Relaxed structures from a DFT study of the intrinsic stacking fault on (111) in a random zinc-blende In0.75Al0.25P alloy

They can include metastable forms and reference structures, such as a clean host or a free molecule. Learned potentials proposed many of the starting structures, and made any amorphous part.

The alloy (18 Al, 54 In and 72 P atoms), relaxed in r2SCAN:
144
Lattice="12.2879 -7.0944 0 0 14.1888 0 2.048 1.1824 20.0837" pbc="T T T"
In 8.252 -2.389 0.394
In 1.985 1.178 0.41
In 6.185 1.203 0.446
In 10.241 1.161 0.449
Al 12.248 4.735 0.428
In 4.067 4.751 0.438
In 8.273 4.779 0.448
Al 10.265 8.227 0.433
In 1.971 8.302 0.369
In 6.202 8.314 0.362
In 4.055 11.804 0.354
Al 12.236 -2.389 0.469
P 12.168 4.746 2.835
P 10.228 8.094 2.833
P 8.312 -2.314 2.942
P 12.137 -2.289 2.865
P 2.059 1.205 2.938
P 1.991 8.324 2.903
P 6.166 8.281 2.914
P 4.121 11.835 2.894
P 10.116 1.118 3.002
P 6.302 1.283 2.998
P 8.328 4.633 3.004
P 4.095 4.77 2.972
In 12.223 -4.722 3.714
Al 10.215 -1.142 3.747
Al 10.241 5.856 3.727
In 8.255 9.456 3.742
In 2.001 12.982 3.715
In 6.2 -1.15 3.758
In 4.142 2.375 3.792
Al 8.261 2.369 3.823
In 12.199 2.365 3.806
In 1.974 5.941 3.771
In 6.234 5.883 3.792
In 4.079 9.458 3.795
P 10.22 -1.028 6.148
P 10.169 5.822 6.15
P 8.349 2.409 6.244
P 12.26 -4.688 6.271
P 6.129 -1.187 6.293
P 4.116 2.363 6.33
P 6.295 5.82 6.341
P 2.044 6.038 6.33
P 8.189 9.5 6.285
P 2.011 12.966 6.255
P 12.278 2.234 6.371
P 3.97 9.39 6.352
Al 8.264 4.673 7.049
In 12.228 -2.276 7.122
In 2.026 1.158 7.13
In 6.237 1.207 7.133
Al 10.258 1.175 7.076
In 12.249 4.674 7.136
In 4.109 4.765 7.136
In 10.219 8.212 7.089
Al 2.007 8.277 7.122
In 6.136 8.251 7.112
In 8.236 -2.293 7.156
In 4.072 11.816 7.196
P 10.262 1.045 9.494
P 8.239 4.655 9.456
P 2.059 8.304 9.509
P 10.206 8.243 9.635
P 6.148 8.306 9.645
P 12.116 -2.304 9.677
P 8.194 -2.205 9.729
P 2.016 1.06 9.684
P 6.177 1.076 9.685
P 4.059 4.71 9.677
P 12.427 4.76 9.688
P 4.136 11.994 9.76
In 6.197 5.884 10.425
In 12.259 -4.728 10.469
Al 6.18 -1.147 10.494
Al 10.2 -1.135 10.487
In 4.094 2.298 10.476
In 8.259 2.298 10.471
In 12.269 2.326 10.462
In 10.26 5.85 10.472
In 1.973 5.944 10.462
In 4.084 9.531 10.454
In 8.193 9.538 10.484
Al 2.079 13.009 10.483
P 6.292 -1.081 12.882
P 10.241 -1.048 12.909
P 2.043 12.996 12.861
P 12.239 -4.727 13.002
P 8.328 2.283 13.05
P 12.185 2.282 13.044
P 4.101 2.373 13.01
P 10.226 5.709 13.012
P 6.174 5.896 12.97
P 1.893 6.003 13.008
P 4.102 9.491 12.988
P 8.193 9.477 13.019
In 4.125 -0.04 13.795
Al 8.251 -0.007 13.755
Al 12.216 0.01 13.785
In 6.214 3.511 13.825
Al 10.255 3.464 13.814
In 2.02 3.58 13.823
In 4.071 7.086 13.785
In 12.252 7.052 13.804
In 1.999 10.629 13.814
In 10.22 -3.45 13.859
In 8.244 7.079 13.859
In 6.149 10.738 13.858
P 8.195 -0.166 16.155
P 12.287 -0.056 16.17
P 10.272 3.533 16.189
P 4.137 7.112 16.316
P 10.107 -3.582 16.426
P 4.061 -0.13 16.353
P 2.036 3.514 16.356
P 6.16 3.533 16.363
P 8.315 7.195 16.402
P 12.147 7.166 16.351
P 2.157 10.708 16.365
P 6.115 10.821 16.429
In 10.216 1.134 17.035
Al 8.17 -2.359 17.128
In 6.173 1.1 17.114
In 8.247 4.757 17.149
In 2.028 8.267 17.133
In 6.18 8.368 17.148
In 12.249 -2.402 17.215
In 2.007 1.124 17.21
In 4.081 4.742 17.215
In 12.304 4.751 17.16
Al 10.246 8.334 17.189
Al 4.08 11.847 17.195
P 8.205 -2.318 19.51
P 10.251 1.171 19.581
P 10.377 8.355 19.588
P 3.936 11.903 19.589
P 14.291 1.014 19.689
P 6.144 1.213 19.659
P 8.23 4.778 19.687
P 12.399 4.751 19.706
P 6.139 8.324 19.675
P 12.412 -2.482 19.782
P 3.961 4.798 19.761
P 14.222 8.187 19.768

The alloy (18 Al, 54 In and 72 P atoms), relaxed in r2SCAN:
144
Lattice="12.2879 -7.0944 0 0 14.1888 0 -2.048 1.1824 20.0856" pbc="T T T"
In 4.055 11.812 0.346
In 8.244 -2.388 0.414
In 1.992 1.183 0.424
In 6.173 1.203 0.417
In 4.069 4.738 0.406
Al 10.263 8.234 0.419
In 1.971 8.295 0.402
In 6.208 8.307 0.352
Al -0.035 11.834 0.412
Al 12.232 -2.389 0.475
In 10.232 1.158 0.454
In 8.267 4.774 0.471
P 10.228 8.104 2.813
P -0.11 11.851 2.81
P 4.126 -2.336 2.884
P 4.104 4.741 2.931
P -0.149 4.799 2.872
P 1.992 8.308 2.947
P 6.178 8.269 2.902
P 8.305 -2.314 2.971
P 10.104 1.11 3.007
P 2.082 1.213 2.958
P 6.286 1.284 2.959
P 8.319 4.627 3.039
In -0.06 2.36 3.711
Al 10.252 5.869 3.691
In 2.002 12.985 3.721
In 8.256 -4.744 3.752
In 6.193 -1.124 3.77
Al 10.221 -1.148 3.768
Al 8.228 2.339 3.823
In 4.166 2.38 3.841
In 2.004 5.895 3.767
In 6.202 5.877 3.798
In -0.108 9.479 3.784
In 4.105 9.473 3.758
P 10.23 5.893 6.09
P 10.259 -1.058 6.178
P 8.19 2.226 6.243
P 8.191 -4.697 6.299
P 6.119 -1.023 6.313
P 0.008 2.368 6.265
P 2.182 5.812 6.32
P 6.066 5.82 6.349
P -0.132 9.411 6.341
P 4.085 9.502 6.301
P 2.03 12.993 6.264
P 4.252 2.41 6.403
In 8.187 -2.271 7.112
In 2.106 1.194 7.129
Al 6.194 1.2 7.129
Al 10.194 1.172 7.051
Al 4.132 4.68 7.131
In 8.222 4.658 7.086
In -0.007 4.763 7.105
In 2.025 8.245 7.1
In 6.126 8.246 7.133
In 10.242 8.23 7.114
In 4.108 -2.302 7.198
In -0.041 11.841 7.165
P 6.186 1.065 9.533
P 10.244 1.195 9.453
P 4.117 4.667 9.519
P 2.045 8.306 9.636
P 8.039 -2.303 9.671
P 2.066 1.07 9.684
P -0.051 4.706 9.651
P 8.357 4.752 9.653
P 10.212 8.139 9.669
P 6.11 8.264 9.671
P 0.031 11.995 9.735
P 4.088 -2.202 9.76
In 2.068 5.894 10.443
In -0.029 9.527 10.421
In 8.18 -4.723 10.469
Al 2.069 -1.148 10.501
Al 6.116 -1.134 10.485
In 10.168 -1.144 10.463
In -0.011 2.298 10.473
In 4.151 2.293 10.479
In 8.202 2.332 10.469
In 6.183 5.849 10.452
Al 10.275 5.907 10.483
In 4.082 9.539 10.503
P 2.186 -1.081 12.887
P 6.149 -1.05 12.909
P 10.233 5.902 12.861
P 10.088 -1.084 13.007
P 8.099 2.285 13.046
P -0.001 2.377 13.007
P 6.139 5.706 13
P 2.064 5.901 12.983
P -0.003 9.494 12.964
P 4.089 9.476 13.033
P 8.148 9.463 13.002
P 4.228 2.278 13.057
In 10.21 -3.507 13.825
Al 4.154 -0.012 13.754
Al 8.122 0.012 13.786
In 2.115 3.511 13.823
Al 6.162 3.463 13.807
In 10.196 3.538 13.823
In -0.03 7.1 13.795
In 4.151 7.073 13.85
In 8.157 7.052 13.805
In 0.023 14.152 13.797
In 6.125 -3.453 13.858
In 2.041 10.737 13.858
P 4.101 -0.17 16.154
P 8.197 -0.053 16.17
P 6.183 3.529 16.183
P 0.041 7.116 16.324
P 10.227 -3.576 16.356
P 2.066 3.536 16.36
P 10.351 3.614 16.373
P 4.221 7.196 16.395
P 8.058 7.166 16.352
P 6.014 10.604 16.428
P 2.019 10.821 16.43
P -0.036 14.055 16.354
In 6.122 1.13 17.034
In 2.076 1.1 17.102
In 10.222 1.175 17.148
In 4.159 4.757 17.134
Al 4.076 11.827 17.129
In 8.151 -2.397 17.218
In -0.016 4.742 17.212
In 8.206 4.752 17.167
In 10.204 8.224 17.211
Al 6.153 8.329 17.187
In 2.087 8.369 17.152
Al -0.013 11.844 17.203
P 4.107 -2.32 19.514
P 2.038 1.214 19.643
P 6.151 1.165 19.581
P 6.284 8.345 19.586
P -0.158 11.893 19.597
P 10.193 1.016 19.704
P 4.141 4.778 19.669
P 8.297 4.75 19.715
P 2.04 8.323 19.681
P 8.308 -2.474 19.784
P -0.144 4.796 19.757
P 10.132 8.195 19.769

The alloy (18 Al, 54 In and 72 P atoms), relaxed in r2SCAN:
144
Lattice="12.2879 -7.0944 0 0 14.1888 0 0 -2.3648 20.0851" pbc="T T T"
In 6.212 8.313 0.324
Al 10.263 -5.954 0.426
In 4.061 -2.373 0.373
In 8.245 -2.387 0.391
In 1.979 1.179 0.43
In 6.172 1.186 0.418
In 4.063 4.74 0.444
Al 12.253 4.741 0.416
In 1.979 8.289 0.369
Al 12.229 -2.392 0.456
In 10.233 1.14 0.479
In 8.273 4.773 0.472
P 10.228 -6.073 2.828
P 12.129 -2.296 2.845
P 12.176 4.77 2.814
P 4.139 -2.33 2.92
P 8.305 -2.312 2.939
P 2.003 8.302 2.905
P 6.184 8.289 2.865
P 10.106 1.083 3.043
P 2.056 1.211 2.964
P 6.285 1.255 2.958
P 8.325 4.633 3.039
P 4.087 4.755 2.981
In 8.247 -4.724 3.741
In 12.22 -4.707 3.734
In 2.004 -1.204 3.744
In 12.201 2.38 3.729
Al 10.252 5.884 3.712
In 4.105 9.456 3.742
Al 10.217 -1.197 3.79
In 6.226 -1.145 3.828
Al 8.218 2.339 3.804
In 4.161 2.358 3.808
In 1.956 5.914 3.778
In 6.213 5.912 3.769
P 10.245 5.958 6.12
P 10.239 -1.327 6.22
P 8.105 2.275 6.205
P 8.179 -4.576 6.286
P 2.061 -1.192 6.292
P 12.253 2.351 6.265
P 0 2.495 6.298
P 1.909 5.849 6.339
P 6.137 5.966 6.308
P 4.087 9.454 6.281
P 6.301 -1.139 6.394
P 4.245 2.268 6.352
In 10.214 -5.854 7.113
Al 8.248 -2.354 7.109
Al 12.231 -2.358 7.089
Al 6.204 1.139 7.11
In 10.211 1.098 7.092
In 2.054 1.209 7.115
In 4.077 4.705 7.107
In 8.205 4.696 7.051
In 12.255 4.73 7.127
In 4.162 -2.353 7.154
In 2.025 8.277 7.184
In 6.17 8.35 7.199
P 8.237 -2.489 9.52
P 6.183 1.123 9.502
P 0 4.759 9.483
P 8.174 4.712 9.607
P 4.095 4.762 9.641
P 10.079 -5.868 9.67
P 4.119 -2.474 9.704
P 2.007 1.159 9.661
P 10.383 1.2 9.654
P 12.249 4.614 9.679
P 2.087 8.447 9.751
P 6.14 8.44 9.76
In 12.213 -4.695 10.448
In 4.131 2.346 10.436
In 2.025 5.983 10.442
Al 8.165 -4.684 10.482
In 2.037 -1.245 10.484
In 6.211 -1.249 10.475
In 10.236 -1.213 10.485
In 8.23 2.316 10.454
In 10.213 5.912 10.49
In 6.151 5.983 10.477
Al 0.027 9.459 10.462
Al 4.123 9.493 10.511
P 12.28 2.354 12.846
P 8.197 -4.597 12.906
P 4.239 9.558 12.894
P 12.132 -4.636 12.996
P 2.049 -1.173 13.016
P 8.185 2.165 12.999
P 4.117 2.351 12.979
P 2.048 5.943 12.979
P 6.145 5.922 13.014
P 10.19 5.911 13.017
P 6.28 -1.265 13.054
P 10.143 -1.26 13.058
In 12.258 -7.055 13.823
Al 6.204 -3.555 13.754
Al 10.171 -3.537 13.783
Al 8.208 -0.078 13.812
In 4.166 -0.036 13.827
In 12.245 -0.005 13.823
In 2.016 3.542 13.79
In 10.208 3.498 13.81
In 2.069 10.599 13.794
In 6.199 3.526 13.853
In 4.099 7.183 13.853
In 8.167 7.19 13.859
P 6.148 -3.71 16.153
P 10.243 -3.6 16.165
P 8.226 -0.008 16.189
P 2.085 3.567 16.319
P 12.276 -7.12 16.355
P 4.114 -0.01 16.365
P 6.27 3.647 16.398
P 10.106 3.613 16.356
P 8.057 7.059 16.427
P 0.112 7.168 16.375
P 4.068 7.272 16.426
P 2.009 10.509 16.351
In 8.172 -2.411 17.026
In 4.119 -2.448 17.105
In 12.265 -2.37 17.138
In 4.134 4.817 17.143
Al 6.119 8.286 17.123
In 10.196 -5.946 17.209
In 2.034 1.195 17.217
In 6.202 1.213 17.156
In 10.255 1.2 17.18
In 12.25 4.68 17.209
Al 8.203 4.782 17.185
Al 2.039 8.3 17.204
P 6.15 8.33 19.505
P 8.203 -2.38 19.572
P 4.078 -2.336 19.648
P 8.338 4.796 19.583
P 1.898 8.351 19.602
P 12.239 -2.533 19.693
P 6.184 1.227 19.695
P 10.35 1.189 19.731
P 4.096 4.764 19.67
P 10.355 -6.027 19.773
P 1.909 1.246 19.763
P 12.173 4.646 19.766

The alloy (18 Al, 54 In and 72 P atoms), relaxed in r2SCAN:
144
Lattice="12.2879 -7.0944 0 0 14.1888 0 -2.048 1.1824 20.085" pbc="T T T"
In 6.21 8.302 0.347
In 8.255 -2.391 0.413
In 1.987 1.181 0.409
In 6.174 1.199 0.415
In 4.058 4.749 0.437
Al 10.264 8.229 0.411
In 1.976 8.3 0.377
Al -0.031 11.831 0.415
In 4.062 11.812 0.352
Al 12.222 -2.388 0.479
In 10.228 1.158 0.478
In 8.27 4.773 0.465
P 10.227 8.102 2.804
P -0.103 11.848 2.817
P 4.132 -2.337 2.894
P 2.066 1.214 2.939
P -0.178 4.802 2.877
P 1.998 8.321 2.913
P 6.177 8.259 2.896
P 8.317 -2.32 2.969
P 10.096 1.121 3.038
P 6.277 1.279 2.956
P 8.323 4.632 3.031
P 4.073 4.769 2.971
In 8.252 -4.752 3.74
In -0.068 2.362 3.706
Al 10.258 5.87 3.685
In 4.108 9.463 3.749
In 2.008 12.995 3.715
In 6.211 -1.134 3.76
Al 10.207 -1.136 3.801
In 4.148 2.379 3.8
Al 8.208 2.356 3.823
In 1.948 5.929 3.766
In 6.212 5.869 3.796
In -0.09 9.471 3.779
P 10.28 5.874 6.076
P 10.212 -1.022 6.223
P 8.076 2.298 6.233
P 2.092 -1.18 6.252
P 6.279 -1.109 6.297
P -0.006 2.361 6.255
P 4.194 2.424 6.341
P 6.147 5.756 6.342
P 1.886 5.989 6.318
P -0.023 9.362 6.329
P 8.216 9.431 6.28
P 4.131 9.457 6.287
In 6.185 -3.501 7.142
In 10.247 -3.456 7.083
Al 8.196 0.042 7.074
Al 6.168 3.491 7.09
In 10.173 3.524 7.079
In 2.056 3.571 7.117
In 8.239 7.021 7.102
Al -0.075 7.112 7.087
In 4.077 7.056 7.117
In 2.043 10.633 7.136
In -0.001 14.149 7.13
In 4.16 0.008 7.168
P 8.051 -0.035 9.492
P 6.136 3.504 9.476
P -0.039 7.133 9.484
P 10.271 -3.534 9.622
P 10.189 3.67 9.644
P 6.171 -3.403 9.693
P 4.092 -0.145 9.725
P 2.074 3.507 9.661
P 8.348 7.033 9.662
P 4.138 7.133 9.657
P 2.052 10.786 9.68
P 0.026 14.027 9.707
In 10.172 -1.132 10.427
In 2.028 5.933 10.439
In 6.204 5.855 10.444
In -0.017 9.518 10.421
In 8.204 -4.728 10.463
Al 2.071 -1.178 10.491
Al 6.14 -1.153 10.471
In 0.006 2.287 10.471
In 4.144 2.292 10.51
In 8.163 2.34 10.47
Al 10.282 5.898 10.472
In 4.105 9.538 10.496
P 2.196 -1.082 12.884
P 6.162 -1.059 12.904
P 10.244 5.896 12.859
P 10.083 -1.088 12.984
P 0.001 2.368 13.01
P 6.143 5.704 12.998
P 2.036 5.917 12.986
P 8.149 9.447 13.002
P 0.01 9.49 12.97
P 4.097 9.475 13.032
P 4.225 2.283 13.085
P 8.089 2.287 13.051
In 10.21 -3.511 13.813
Al 4.164 -0.015 13.752
Al 8.125 0.011 13.78
In 2.105 3.523 13.824
Al 6.16 3.468 13.821
In 10.199 3.531 13.815
In 8.165 7.04 13.81
In -0.052 7.102 13.813
In 4.145 7.069 13.838
In 0.03 14.145 13.8
In 6.134 -3.458 13.859
In 2.05 10.736 13.86
P 4.106 -0.172 16.154
P 8.198 -0.052 16.166
P 6.178 3.534 16.197
P 10.227 -3.574 16.348
P 0.028 7.12 16.337
P 2.059 3.542 16.364
P 10.352 3.615 16.368
P 4.219 7.193 16.385
P 8.058 7.161 16.354
P 6.015 10.603 16.427
P 2.022 10.821 16.431
P -0.033 14.057 16.353
In 6.125 1.131 17.036
In 2.08 1.101 17.097
In 4.15 4.761 17.149
In 2.087 8.366 17.143
Al 4.079 11.828 17.132
In 8.151 -2.397 17.211
In 10.211 1.18 17.157
In -0.021 4.744 17.22
In 8.209 4.748 17.173
In 10.204 8.225 17.204
Al 6.151 8.326 17.18
Al -0.011 11.845 17.198
P 4.114 -2.321 19.517
P 2.04 1.212 19.638
P 6.157 1.165 19.584
P 6.285 8.341 19.578
P -0.152 11.899 19.591
P 10.186 1.019 19.713
P 8.303 4.745 19.721
P 4.131 4.782 19.686
P 2.044 8.319 19.671
P 8.311 -2.48 19.775
P -0.147 4.801 19.767
P 10.131 8.19 19.761

The alloy (18 Al, 54 In and 72 P atoms), relaxed in r2SCAN:
144
Lattice="12.2879 -7.0944 0 0 14.1888 0 0 -2.3648 20.086" pbc="T T T"
In 6.209 8.302 0.334
Al 10.266 -5.96 0.408
In 4.062 -2.37 0.352
In 8.254 -2.382 0.404
In 1.985 1.18 0.43
In 6.169 1.198 0.429
Al 12.257 4.74 0.422
In 4.056 4.754 0.441
In 1.976 8.3 0.361
Al 12.224 -2.383 0.467
In 10.227 1.159 0.476
In 8.266 4.775 0.469
P 10.233 -6.093 2.801
P 12.182 4.756 2.826
P 4.137 -2.333 2.893
P 12.12 -2.284 2.862
P 2.004 8.319 2.894
P 6.179 8.255 2.881
P 8.325 -2.312 2.957
P 10.096 1.119 3.037
P 2.064 1.203 2.966
P 6.275 1.268 2.975
P 8.316 4.632 3.034
P 4.072 4.773 2.976
In 8.255 -4.746 3.701
In 12.215 -4.718 3.695
In 2.011 -1.214 3.743
Al 10.248 5.866 3.7
In 4.112 9.463 3.726
In 6.219 -1.15 3.784
Al 10.221 -1.141 3.793
In 4.148 2.386 3.809
Al 8.207 2.357 3.825
In 12.206 2.37 3.757
In 1.949 5.939 3.773
In 6.208 5.875 3.805
P 10.256 5.87 6.097
P 8.218 -4.745 6.229
P 12.264 -4.695 6.24
P 10.234 -1.034 6.216
P 8.081 2.304 6.235
P 2.094 -1.217 6.287
P 6.295 -1.14 6.327
P 12.281 2.255 6.299
P 1.886 6.01 6.328
P 4.135 9.461 6.258
P 4.198 2.447 6.352
P 6.14 5.777 6.354
Al 8.229 0.035 7.044
In 12.283 -7.103 7.059
In 10.214 -3.458 7.112
In 4.171 0.015 7.13
Al 12.211 0.028 7.108
Al 6.182 3.515 7.103
In 10.205 3.498 7.075
In 2.043 3.591 7.111
In 4.072 7.084 7.133
In 8.22 7.067 7.105
In 6.192 -3.551 7.164
In 2.05 10.577 7.178
P 8.186 -0.027 9.441
P 12.232 0.114 9.523
P 6.2 3.58 9.495
P 0.017 -0.009 9.606
P 10.368 3.505 9.638
P 6.141 -3.693 9.724
P 10.084 -3.574 9.663
P 4.125 -0.045 9.671
P 2.019 3.585 9.654
P 4.1 7.236 9.679
P 8.227 7.235 9.665
P 2.081 10.477 9.742
In 8.232 2.321 10.416
In 4.135 2.385 10.437
In 2.014 6.007 10.441
In 6.162 5.962 10.443
Al 0.023 9.431 10.417
Al 8.162 -4.719 10.509
In 12.217 -4.717 10.477
In 2.048 -1.258 10.478
In 6.205 -1.253 10.501
In 10.214 -1.161 10.481
In 10.242 5.913 10.48
Al 4.127 9.459 10.5
P 12.281 2.339 12.818
P 8.197 -4.622 12.932
P 4.247 9.556 12.89
P 12.131 -4.653 13.024
P 2.05 -1.177 13.016
P 8.182 2.16 12.973
P 4.111 2.369 12.985
P 6.144 5.911 12.992
P 10.197 5.898 13.014
P 2.046 5.96 12.985
P 6.281 -1.268 13.079
P 10.139 -1.246 13.06
In 12.259 -7.072 13.84
Al 6.207 -3.563 13.764
Al 10.168 -3.537 13.78
Al 8.206 -0.072 13.819
In 4.163 -0.026 13.821
In 12.24 -0.001 13.834
In 10.21 3.482 13.793
In 2.009 3.555 13.794
In 2.067 10.589 13.779
In 6.204 3.524 13.851
In 4.107 7.182 13.852
In 8.168 7.164 13.863
P 6.148 -3.715 16.163
P 10.238 -3.595 16.166
P 8.223 -0.005 16.196
P 2.08 3.57 16.325
P 10.108 3.609 16.343
P 2.011 10.506 16.339
P 12.274 -7.128 16.368
P 4.108 -0.006 16.362
P 6.271 3.643 16.393
P 8.057 7.05 16.429
P 0.109 7.167 16.381
P 4.074 7.271 16.425
In 8.168 -2.408 17.036
In 4.118 -2.444 17.098
In 12.26 -2.37 17.146
In 4.134 4.816 17.138
Al 6.125 8.281 17.133
In 10.194 -5.944 17.208
In 2.029 1.198 17.223
In 6.196 1.211 17.157
In 10.253 1.204 17.181
In 12.252 4.668 17.207
Al 8.204 4.775 17.181
Al 2.041 8.301 17.196
P 6.16 8.325 19.517
P 8.199 -2.372 19.583
P 4.082 -2.329 19.641
P 8.336 4.794 19.577
P 1.897 8.358 19.591
P 12.232 -2.524 19.701
P 6.175 1.235 19.696
P 10.348 1.202 19.729
P 4.091 4.772 19.663
P 10.357 -6.024 19.773
P 1.903 1.251 19.771
P 12.181 4.642 19.764

The alloy (18 Al, 54 In and 72 P atoms), relaxed in r2SCAN:
144
Lattice="12.2879 -7.0944 0 0 14.1888 0 2.048 1.1824 20.0837" pbc="T T T"
In 8.253 -2.391 0.408
In 1.985 1.182 0.424
In 6.167 1.199 0.417
In 4.053 4.749 0.442
Al 12.256 4.736 0.417
Al 10.264 8.228 0.411
In 1.973 8.301 0.364
In 6.207 8.302 0.355
In 4.063 11.811 0.358
Al 12.221 -2.387 0.469
In 10.226 1.159 0.471
In 8.268 4.773 0.474
P 12.187 4.75 2.82
P 10.23 8.099 2.804
P 12.113 -2.289 2.864
P 2.007 8.321 2.898
P 6.183 8.259 2.906
P 4.143 11.852 2.9
P 8.317 -2.316 2.961
P 10.097 1.122 3.031
P 2.065 1.214 2.957
P 6.274 1.279 2.958
P 8.323 4.628 3.041
P 4.068 4.767 2.978
In 12.214 -4.724 3.705
Al 10.26 5.868 3.692
In 8.261 9.445 3.736
In 2.014 12.987 3.717
In 6.22 -1.13 3.774
Al 10.21 -1.137 3.781
Al 8.205 2.347 3.824
In 4.149 2.379 3.818
In 12.207 2.365 3.767
In 1.943 5.936 3.764
In 6.207 5.865 3.801
In 4.109 9.462 3.753
P 10.28 5.871 6.085
P 10.213 -1.026 6.197
P 8.069 2.277 6.234
P 12.263 -4.714 6.253
P 6.292 -1.105 6.315
P 12.275 2.243 6.315
P 6.136 5.75 6.348
P 1.87 5.999 6.316
P 8.23 9.448 6.274
P 4.123 9.455 6.292
P 2.099 12.992 6.254
P 4.195 2.423 6.362
In 10.181 3.494 7.034
In 10.242 -3.428 7.12
Al 8.229 0.023 7.098
Al 12.188 0.003 7.101
Al 6.18 3.487 7.11
In 2.046 3.583 7.099
In 8.227 7.035 7.075
In 4.062 7.053 7.121
In 12.301 7.07 7.098
In 6.185 10.682 7.128
In 4.161 -0.003 7.177
In 2.029 10.618 7.155
P 8.196 -0.13 9.535
P 12.119 -0.042 9.512
P 6.184 3.498 9.503
P 2.071 3.542 9.636
P 10.208 3.533 9.579
P 8.252 7.133 9.623
P 10.263 -3.386 9.675
P 4.13 -0.161 9.738
P 12.421 7.037 9.66
P 4.069 7.126 9.661
P 2.005 10.749 9.704
P 6.153 10.788 9.673
Al 6.203 -1.162 10.443
Al 10.199 -1.138 10.447
In 4.133 2.305 10.441
In 6.172 5.889 10.427
In 12.284 -4.727 10.467
In 8.205 2.268 10.476
In 12.246 2.334 10.487
In 1.952 5.942 10.452
In 10.293 5.885 10.496
In 4.1 9.537 10.485
In 8.206 9.536 10.475
Al 2.08 12.999 10.475
P 6.313 -1.076 12.848
P 10.24 -1.052 12.887
P 2.049 13.001 12.862
P 12.24 -4.736 13.005
P 4.112 2.383 12.985
P 10.243 5.714 13.034
P 6.154 5.898 12.978
P 1.879 6.003 13.004
P 4.116 9.503 13.02
P 8.196 9.47 13.015
P 8.309 2.272 13.058
P 12.186 2.285 13.067
In 4.142 -0.035 13.768
Al 8.256 -0.013 13.754
Al 12.207 0.007 13.783
In 6.21 3.516 13.839
Al 10.247 3.461 13.811
In 2.024 3.577 13.809
In 4.057 7.09 13.794
In 12.266 7.052 13.828
In 2.003 10.637 13.826
In 10.222 -3.452 13.852
In 8.24 7.073 13.851
In 6.167 10.752 13.86
P 8.2 -0.171 16.155
P 12.285 -0.055 16.167
P 10.265 3.532 16.191
P 4.068 -0.131 16.33
P 2.04 3.515 16.345
P 4.129 7.114 16.325
P 10.109 -3.585 16.422
P 6.159 3.538 16.374
P 8.313 7.196 16.395
P 12.157 7.165 16.368
P 2.156 10.714 16.377
P 6.124 10.826 16.43
In 10.217 1.132 17.037
Al 8.177 -2.36 17.135
In 6.173 1.097 17.101
In 2.021 8.271 17.142
In 6.179 8.369 17.142
In 12.249 -2.403 17.205
In 2.022 1.127 17.206
In 4.076 4.743 17.22
In 12.297 4.747 17.172
In 8.247 4.763 17.155
Al 10.246 8.33 17.185
Al 4.087 11.852 17.192
P 8.208 -2.323 19.519
P 6.129 1.211 19.643
P 10.246 1.166 19.584
P 10.377 8.342 19.583
P 3.945 11.904 19.586
P 14.279 1.019 19.7
P 12.393 4.747 19.721
P 8.223 4.784 19.692
P 6.138 8.319 19.67
P 12.405 -2.482 19.77
P 3.948 4.798 19.766
P 14.229 8.189 19.763
